Relaxed surfaces of MnTa2O6 (P42/mnm)

Miller indices refer to the conventional cell with roughly a = 4.8 Å, c = 9.3 Å. A slab's termination, or an adsorbate's site, needn't be the most stable one. Unless it was free, the lattice is the bulk crystal's, which may come from another functional.

A (100) slab (4 Mn, 24 O and 8 Ta atoms), relaxed in r2SCAN:
36
Lattice="4.7692 0 0 0 9.2934 0 0 0 24.0222" pbc="T T F"
O 2.935 2.9 7.345
O 2.935 6.393 7.345
O 3.28 0 7.567
Mn 2.546 4.647 8.262
Ta 2.568 1.542 8.492
Ta 2.568 7.751 8.492
O 1.323 0 9.092
O 1.295 2.911 9.335
O 1.295 6.383 9.335
O 3.785 1.657 9.902
O 3.785 7.636 9.902
O 3.899 4.647 9.957
Mn 0.179 0 10.813
Ta 0.112 3.114 10.816
Ta 0.112 6.179 10.816
O 1.008 4.647 11.681
O 1.071 1.685 11.777
O 1.071 7.608 11.777
O 3.456 2.962 12.246
O 3.456 6.332 12.246
O 3.392 0 12.342
Ta 2.497 1.533 13.208
Mn 2.563 4.647 13.211
Ta 2.497 7.761 13.208
O 1.514 0 14.066
O 1.4 2.99 14.122
O 1.4 6.304 14.122
O 3.68 1.736 14.688
O 3.68 7.557 14.688
O 3.708 4.647 14.931
Ta 0.183 3.104 15.531
Ta 0.183 6.189 15.531
Mn 0.161 0 15.761
O 0.896 4.647 16.456
O 0.551 1.746 16.679
O 0.551 7.547 16.679

A (100) slab with CO added as an adsorbate (1 C, 8 Mn, 49 O and 16 Ta atoms), relaxed in r2SCAN with the first 36 atoms held:
74
Lattice="-9.5385 0 0 -4.7692 -9.2934 0 0 0 24.0222" pbc="T T F"
O -11.372 -6.393 6.095
O -6.603 -6.393 6.095
O -6.603 -2.9 6.095
O -1.834 -2.9 6.095
O -6.259 0 6.317
O -1.489 0 6.317
Mn -11.762 -4.647 7.012
Mn -6.992 -4.647 7.012
Ta -11.74 -7.751 7.242
Ta -6.971 -7.751 7.242
Ta -6.971 -1.542 7.242
Ta -2.202 -1.542 7.242
O -8.215 0 7.842
O -3.446 0 7.842
O -8.244 -6.383 8.085
O -3.474 -6.383 8.085
O -8.244 -2.911 8.085
O -3.474 -2.911 8.085
O -10.523 -7.636 8.652
O -5.754 -7.636 8.652
O -10.409 -4.647 8.707
O -5.64 -4.647 8.707
O -5.754 -1.657 8.652
O -0.984 -1.657 8.652
Ta -9.426 -6.179 9.566
Ta -4.657 -6.179 9.566
Ta -9.426 -3.114 9.566
Ta -4.657 -3.114 9.566
Mn -9.36 0 9.563
Mn -4.591 0 9.563
O -8.531 -4.647 10.431
O -3.761 -4.647 10.431
O -13.236 -7.608 10.527
O -8.467 -7.608 10.527
O -8.467 -1.685 10.527
O -3.698 -1.685 10.527
O -10.846 -6.341 11.002
O -6.082 -6.333 11.008
O -10.854 -2.959 10.982
O -6.083 -2.969 10.995
O -10.91 -9.287 11.09
O -6.155 -9.27 11.093
Mn -11.738 -4.639 11.946
Ta -2.254 -1.515 11.94
Ta -11.811 -7.76 11.96
Ta -7.077 -7.732 11.982
Mn -6.995 -4.656 11.975
Ta -7.03 -1.533 11.951
O -8.02 -0.006 12.812
O -3.259 -0.004 12.811
O -8.18 -6.307 12.889
O -3.374 -6.298 12.855
O -8.106 -2.988 12.878
O -3.35 -2.979 12.875
O -5.829 -1.723 13.425
O -1.058 -1.718 13.409
O -10.649 -7.571 13.472
O -5.872 -7.559 13.461
O -10.57 -4.612 13.624
O -5.829 -4.647 13.688
Ta -4.587 -6.207 14.265
Ta -9.352 -3.119 14.26
Ta -4.575 -3.122 14.27
Ta -9.394 -6.226 14.357
Mn -4.59 -0.054 14.472
Mn -9.381 -0.019 14.499
O -8.659 -4.66 15.226
O -3.852 -4.669 15.192
O -8.836 -7.63 15.379
O -4.158 -7.557 15.407
O -9.03 -1.765 15.436
O -4.231 -1.784 15.448
C -10.96 -6.134 16.255
O -11.43 -6.149 17.272

A (100) slab with CO added as an adsorbate (1 C, 8 Mn, 49 O and 16 Ta atoms), relaxed in r2SCAN with the first 36 atoms held:
74
Lattice="-9.5385 0 0 -4.7692 -9.2934 0 0 0 24.0222" pbc="T T F"
O -11.372 -6.393 6.095
O -6.603 -6.393 6.095
O -6.603 -2.9 6.095
O -1.834 -2.9 6.095
O -6.259 0 6.317
O -1.489 0 6.317
Mn -11.762 -4.647 7.012
Mn -6.992 -4.647 7.012
Ta -11.74 -7.751 7.242
Ta -6.971 -7.751 7.242
Ta -6.971 -1.542 7.242
Ta -2.202 -1.542 7.242
O -8.215 0 7.842
O -3.446 0 7.842
O -8.244 -6.383 8.085
O -3.474 -6.383 8.085
O -8.244 -2.911 8.085
O -3.474 -2.911 8.085
O -10.523 -7.636 8.652
O -5.754 -7.636 8.652
O -10.409 -4.647 8.707
O -5.64 -4.647 8.707
O -5.754 -1.657 8.652
O -0.984 -1.657 8.652
Ta -9.426 -6.179 9.566
Ta -4.657 -6.179 9.566
Ta -9.426 -3.114 9.566
Ta -4.657 -3.114 9.566
Mn -9.36 0 9.563
Mn -4.591 0 9.563
O -8.531 -4.647 10.431
O -3.761 -4.647 10.431
O -13.236 -7.608 10.527
O -8.467 -7.608 10.527
O -8.467 -1.685 10.527
O -3.698 -1.685 10.527
O -10.852 -6.33 10.993
O -6.079 -6.341 10.999
O -10.849 -2.953 10.999
O -6.083 -2.963 10.993
O -6.141 0 11.096
O -1.378 0 11.096
Ta -11.811 -7.759 11.954
Ta -7.053 -7.768 11.964
Mn -6.968 -4.651 11.954
Mn -11.737 -4.642 11.954
Ta -7.041 -1.535 11.954
Ta -2.284 -1.525 11.964
O -8.019 0 12.815
O -3.269 0 12.818
O -8.132 -6.293 12.867
O -3.372 -6.303 12.865
O -8.141 -2.99 12.865
O -3.362 -3 12.867
O -5.861 -7.572 13.445
O -10.63 -7.534 13.438
O -5.861 -1.76 13.438
O -1.092 -1.722 13.445
O -5.828 -4.66 13.679
O -10.597 -4.634 13.679
Ta -9.35 -6.178 14.273
Ta -4.584 -6.199 14.277
Ta -9.353 -3.094 14.277
Ta -4.581 -3.116 14.273
Mn -9.417 0 14.469
Mn -4.726 0 14.584
O -3.875 -4.662 15.206
O -8.644 -4.632 15.206
O -4.199 -7.564 15.418
O -8.97 -7.518 15.435
O -4.201 -1.775 15.435
O -8.968 -1.729 15.417
C -11.222 -9.292 16.22
O -11.585 -9.289 17.282

A (100) slab with CO added as an adsorbate (1 C, 8 Mn, 49 O and 16 Ta atoms), relaxed in r2SCAN with the first 36 atoms held:
74
Lattice="-9.5385 0 0 -4.7692 -9.2934 0 0 0 24.0222" pbc="T T F"
O -11.372 -6.393 6.095
O -6.603 -6.393 6.095
O -6.603 -2.9 6.095
O -1.834 -2.9 6.095
O -6.259 0 6.317
O -1.489 0 6.317
Mn -11.762 -4.647 7.012
Mn -6.992 -4.647 7.012
Ta -11.74 -7.751 7.242
Ta -6.971 -7.751 7.242
Ta -6.971 -1.542 7.242
Ta -2.202 -1.542 7.242
O -8.215 0 7.842
O -3.446 0 7.842
O -8.244 -6.383 8.085
O -3.474 -6.383 8.085
O -8.244 -2.911 8.085
O -3.474 -2.911 8.085
O -10.523 -7.636 8.652
O -5.754 -7.636 8.652
O -10.409 -4.647 8.707
O -5.64 -4.647 8.707
O -5.754 -1.657 8.652
O -0.984 -1.657 8.652
Ta -9.426 -6.179 9.566
Ta -4.657 -6.179 9.566
Ta -9.426 -3.114 9.566
Ta -4.657 -3.114 9.566
Mn -9.36 0 9.563
Mn -4.591 0 9.563
O -8.531 -4.647 10.431
O -3.761 -4.647 10.431
O -13.236 -7.608 10.527
O -8.467 -7.608 10.527
O -8.467 -1.685 10.527
O -3.698 -1.685 10.527
O -10.858 -6.337 10.982
O -6.081 -6.332 11.002
O -10.85 -2.962 11.002
O -6.088 -2.957 10.982
O -6.126 0 11.135
O -1.394 0 11.079
Ta -7.043 -7.755 11.948
Ta -2.273 -1.539 11.948
Ta -11.811 -7.754 11.974
Mn -11.754 -4.656 11.957
Mn -6.985 -4.637 11.957
Ta -7.042 -1.54 11.975
O -8.166 -6.296 12.848
O -3.423 -6.296 12.839
O -8.192 -2.997 12.839
O -3.396 -2.997 12.849
O -8.026 0 12.827
O -3.21 0 12.873
O -5.896 -7.56 13.456
O -10.711 -7.414 13.467
O -5.941 -1.879 13.467
O -1.125 -1.733 13.455
O -5.845 -4.677 13.67
O -10.614 -4.617 13.671
Ta -9.378 -6.194 14.255
Ta -4.605 -6.187 14.273
Ta -9.374 -3.107 14.274
Ta -4.609 -3.1 14.255
Mn -9.335 -0.001 14.508
Mn -3.607 0 14.956
O -3.912 -4.655 15.206
O -8.68 -4.639 15.206
O -8.852 -7.483 15.444
O -4.254 -7.549 15.441
O -4.082 -1.812 15.444
O -9.025 -1.746 15.442
C -6.586 -9.283 16.452
O -6.296 -9.274 17.539

A (100) slab with CO added as an adsorbate (1 C, 8 Mn, 49 O and 16 Ta atoms), relaxed in r2SCAN with the first 36 atoms held:
74
Lattice="-9.5385 0 0 -4.7692 -9.2934 0 0 0 24.0222" pbc="T T F"
O -11.372 -6.393 6.095
O -6.603 -6.393 6.095
O -6.603 -2.9 6.095
O -1.834 -2.9 6.095
O -6.259 0 6.317
O -1.489 0 6.317
Mn -11.762 -4.647 7.012
Mn -6.992 -4.647 7.012
Ta -11.74 -7.751 7.242
Ta -6.971 -7.751 7.242
Ta -6.971 -1.542 7.242
Ta -2.202 -1.542 7.242
O -8.215 0 7.842
O -3.446 0 7.842
O -8.244 -6.383 8.085
O -3.474 -6.383 8.085
O -8.244 -2.911 8.085
O -3.474 -2.911 8.085
O -10.523 -7.636 8.652
O -5.754 -7.636 8.652
O -10.409 -4.647 8.707
O -5.64 -4.647 8.707
O -5.754 -1.657 8.652
O -0.984 -1.657 8.652
Ta -9.426 -6.179 9.566
Ta -4.657 -6.179 9.566
Ta -9.426 -3.114 9.566
Ta -4.657 -3.114 9.566
Mn -9.36 0 9.563
Mn -4.591 0 9.563
O -8.531 -4.647 10.431
O -3.761 -4.647 10.431
O -13.236 -7.608 10.527
O -8.467 -7.608 10.527
O -8.467 -1.685 10.527
O -3.698 -1.685 10.527
O -10.851 -6.333 10.995
O -6.082 -6.333 10.998
O -10.851 -2.961 10.998
O -6.082 -2.961 10.995
O -6.147 0 11.088
O -1.375 0 11.098
Ta -11.814 -7.764 11.956
Ta -7.042 -7.76 11.961
Mn -11.743 -4.647 11.958
Mn -6.974 -4.646 11.958
Ta -7.045 -1.53 11.956
Ta -2.273 -1.534 11.961
O -8.029 0 12.813
O -3.255 0 12.819
O -8.14 -6.307 12.874
O -3.366 -6.298 12.864
O -8.136 -2.996 12.864
O -3.371 -2.986 12.874
O -10.628 -7.565 13.434
O -5.859 -7.551 13.445
O -5.859 -1.729 13.434
O -1.09 -1.742 13.445
O -10.601 -4.654 13.681
O -5.832 -4.64 13.682
Ta -9.361 -6.191 14.281
Ta -4.58 -6.186 14.275
Ta -9.349 -3.107 14.276
Ta -4.591 -3.102 14.281
Mn -9.402 0 14.531
Mn -4.634 0 14.493
O -8.643 -4.652 15.205
O -3.873 -4.641 15.205
O -9.009 -7.551 15.435
O -4.186 -7.533 15.424
O -8.956 -1.76 15.424
O -4.239 -1.742 15.434
O -6.543 -9.291 16.307
C -2.156 -0.001 17.37

A (100) slab (8 Mn, 48 O and 16 Ta atoms), relaxed in r2SCAN with the first 36 atoms held:
72
Lattice="-9.5385 0 0 -4.7692 -9.2934 0 0 0 24.0222" pbc="T T F"
O -11.372 -6.393 6.095
O -6.603 -6.393 6.095
O -6.603 -2.9 6.095
O -1.834 -2.9 6.095
O -6.259 0 6.317
O -1.489 0 6.317
Mn -11.762 -4.647 7.012
Mn -6.992 -4.647 7.012
Ta -11.74 -7.751 7.242
Ta -6.971 -7.751 7.242
Ta -6.971 -1.542 7.242
Ta -2.202 -1.542 7.242
O -8.215 0 7.842
O -3.446 0 7.842
O -8.244 -6.383 8.085
O -3.474 -6.383 8.085
O -8.244 -2.911 8.085
O -3.474 -2.911 8.085
O -10.523 -7.636 8.652
O -5.754 -7.636 8.652
O -10.409 -4.647 8.707
O -5.64 -4.647 8.707
O -5.754 -1.657 8.652
O -0.984 -1.657 8.652
Ta -9.426 -6.179 9.566
Ta -4.657 -6.179 9.566
Ta -9.426 -3.114 9.566
Ta -4.657 -3.114 9.566
Mn -9.36 0 9.563
Mn -4.591 0 9.563
O -8.531 -4.647 10.431
O -3.761 -4.647 10.431
O -13.236 -7.608 10.527
O -8.467 -7.608 10.527
O -8.467 -1.685 10.527
O -3.698 -1.685 10.527
O -10.853 -6.332 10.995
O -6.082 -6.332 10.997
O -10.851 -2.962 10.997
O -6.082 -2.963 10.997
O -6.146 -9.292 11.093
O -6.144 0 11.094
Ta -11.811 -7.76 11.957
Ta -7.041 -7.762 11.958
Mn -11.746 -4.646 11.96
Mn -6.974 -4.647 11.959
Ta -7.042 -1.532 11.958
Ta -2.273 -1.533 11.959
O -8.026 -0.001 12.816
O -3.256 -0.001 12.816
O -8.138 -6.302 12.872
O -3.372 -6.301 12.868
O -8.137 -2.989 12.874
O -3.37 -2.987 12.873
O -10.635 -7.553 13.439
O -5.86 -7.557 13.439
O -5.858 -1.734 13.438
O -1.089 -1.735 13.438
O -10.6 -4.649 13.678
O -5.833 -4.648 13.684
Ta -9.358 -6.191 14.277
Ta -4.586 -6.192 14.28
Ta -9.356 -3.107 14.282
Ta -4.589 -3.107 14.281
Mn -9.37 -0.005 14.512
Mn -4.607 -0.005 14.518
O -8.65 -4.649 15.209
O -3.873 -4.649 15.204
O -8.988 -7.551 15.422
O -4.211 -7.551 15.424
O -4.225 -1.753 15.436
O -8.991 -1.75 15.433

A (100) slab (8 Mn, 48 O and 16 Ta atoms), relaxed in HSE06+D4 with the first 36 atoms held:
72
Lattice="-9.5385 0 0 -4.7692 -9.2934 0 0 0 24.0222" pbc="T T F"
O -11.372 -6.393 6.095
O -6.603 -6.393 6.095
O -6.603 -2.9 6.095
O -1.834 -2.9 6.095
O -6.259 0 6.317
O -1.489 0 6.317
Mn -11.762 -4.647 7.012
Mn -6.992 -4.647 7.012
Ta -11.74 -7.751 7.242
Ta -6.971 -7.751 7.242
Ta -6.971 -1.542 7.242
Ta -2.202 -1.542 7.242
O -8.215 0 7.842
O -3.446 0 7.842
O -8.244 -6.383 8.085
O -3.474 -6.383 8.085
O -8.244 -2.911 8.085
O -3.474 -2.911 8.085
O -10.523 -7.636 8.652
O -5.754 -7.636 8.652
O -10.409 -4.647 8.707
O -5.64 -4.647 8.707
O -5.754 -1.657 8.652
O -0.984 -1.657 8.652
Ta -9.426 -6.179 9.566
Ta -4.657 -6.179 9.566
Ta -9.426 -3.114 9.566
Ta -4.657 -3.114 9.566
Mn -9.36 0 9.563
Mn -4.591 0 9.563
O -8.531 -4.647 10.431
O -3.761 -4.647 10.431
O -13.236 -7.608 10.527
O -8.467 -7.608 10.527
O -8.467 -1.685 10.527
O -3.698 -1.685 10.527
O -10.848 -6.344 10.98
O -6.079 -6.344 10.98
O -10.848 -2.95 10.98
O -6.079 -2.95 10.98
O -6.159 0 11.092
O -1.39 0 11.092
Ta -11.812 -7.76 11.945
Ta -7.043 -7.76 11.945
Mn -11.737 -4.647 11.947
Mn -6.968 -4.647 11.947
Ta -7.043 -1.534 11.945
Ta -2.273 -1.534 11.945
O -8.009 0 12.803
O -3.239 0 12.803
O -8.139 -6.317 12.857
O -3.37 -6.317 12.857
O -8.139 -2.977 12.857
O -3.37 -2.977 12.857
O -10.628 -7.541 13.414
O -5.859 -7.541 13.414
O -5.859 -1.752 13.414
O -1.089 -1.752 13.414
O -10.588 -4.647 13.672
O -5.819 -4.647 13.672
Ta -9.356 -6.186 14.259
Ta -4.586 -6.186 14.259
Ta -9.356 -3.107 14.259
Ta -4.586 -3.107 14.259
Mn -9.366 0 14.501
Mn -4.596 0 14.501
O -8.63 -4.647 15.168
O -3.861 -4.647 15.168
O -8.999 -7.529 15.414
O -4.23 -7.529 15.414
O -8.999 -1.764 15.414
O -4.23 -1.764 15.414

A (100) slab with CO added as an adsorbate (1 C, 8 Mn, 49 O and 16 Ta atoms), relaxed in HSE06+D4 with the first 36 atoms held:
74
Lattice="-9.5385 0 0 -4.7692 -9.2934 0 0 0 24.0222" pbc="T T F"
O -11.372 -6.393 6.095
O -6.603 -6.393 6.095
O -6.603 -2.9 6.095
O -1.834 -2.9 6.095
O -6.259 0 6.317
O -1.489 0 6.317
Mn -11.762 -4.647 7.012
Mn -6.992 -4.647 7.012
Ta -11.74 -7.751 7.242
Ta -6.971 -7.751 7.242
Ta -6.971 -1.542 7.242
Ta -2.202 -1.542 7.242
O -8.215 0 7.842
O -3.446 0 7.842
O -8.244 -6.383 8.085
O -3.474 -6.383 8.085
O -8.244 -2.911 8.085
O -3.474 -2.911 8.085
O -10.523 -7.636 8.652
O -5.754 -7.636 8.652
O -10.409 -4.647 8.707
O -5.64 -4.647 8.707
O -5.754 -1.657 8.652
O -0.984 -1.657 8.652
Ta -9.426 -6.179 9.566
Ta -4.657 -6.179 9.566
Ta -9.426 -3.114 9.566
Ta -4.657 -3.114 9.566
Mn -9.36 0 9.563
Mn -4.591 0 9.563
O -8.531 -4.647 10.431
O -3.761 -4.647 10.431
O -13.236 -7.608 10.527
O -8.467 -7.608 10.527
O -8.467 -1.685 10.527
O -3.698 -1.685 10.527
O -10.843 -6.354 10.984
O -6.079 -6.345 10.989
O -6.079 -2.955 10.977
O -10.85 -2.947 10.963
O -10.925 -9.286 11.088
O -6.168 -9.27 11.089
Ta -11.813 -7.758 11.949
Mn -11.731 -4.639 11.935
Ta -7.031 -1.531 11.937
Ta -2.256 -1.516 11.927
Ta -7.075 -7.734 11.964
Mn -6.989 -4.654 11.96
O -3.377 -6.313 12.84
O -8.003 -0.005 12.801
O -3.243 -0.004 12.796
O -8.177 -6.318 12.869
O -8.105 -2.973 12.865
O -3.348 -2.963 12.862
O -10.651 -7.549 13.449
O -5.872 -7.544 13.431
O -5.827 -1.737 13.396
O -1.055 -1.732 13.381
O -10.558 -4.612 13.614
O -5.82 -4.647 13.678
Ta -4.592 -6.202 14.241
Ta -9.352 -3.121 14.237
Ta -4.577 -3.123 14.247
Ta -9.387 -6.221 14.327
Mn -4.579 -0.052 14.465
Mn -9.377 -0.019 14.491
O -3.839 -4.669 15.148
O -8.647 -4.66 15.187
O -8.842 -7.61 15.358
O -4.184 -7.538 15.394
O -9.049 -1.783 15.423
O -4.248 -1.803 15.435
C -10.972 -6.101 16.243
O -11.452 -6.093 17.249
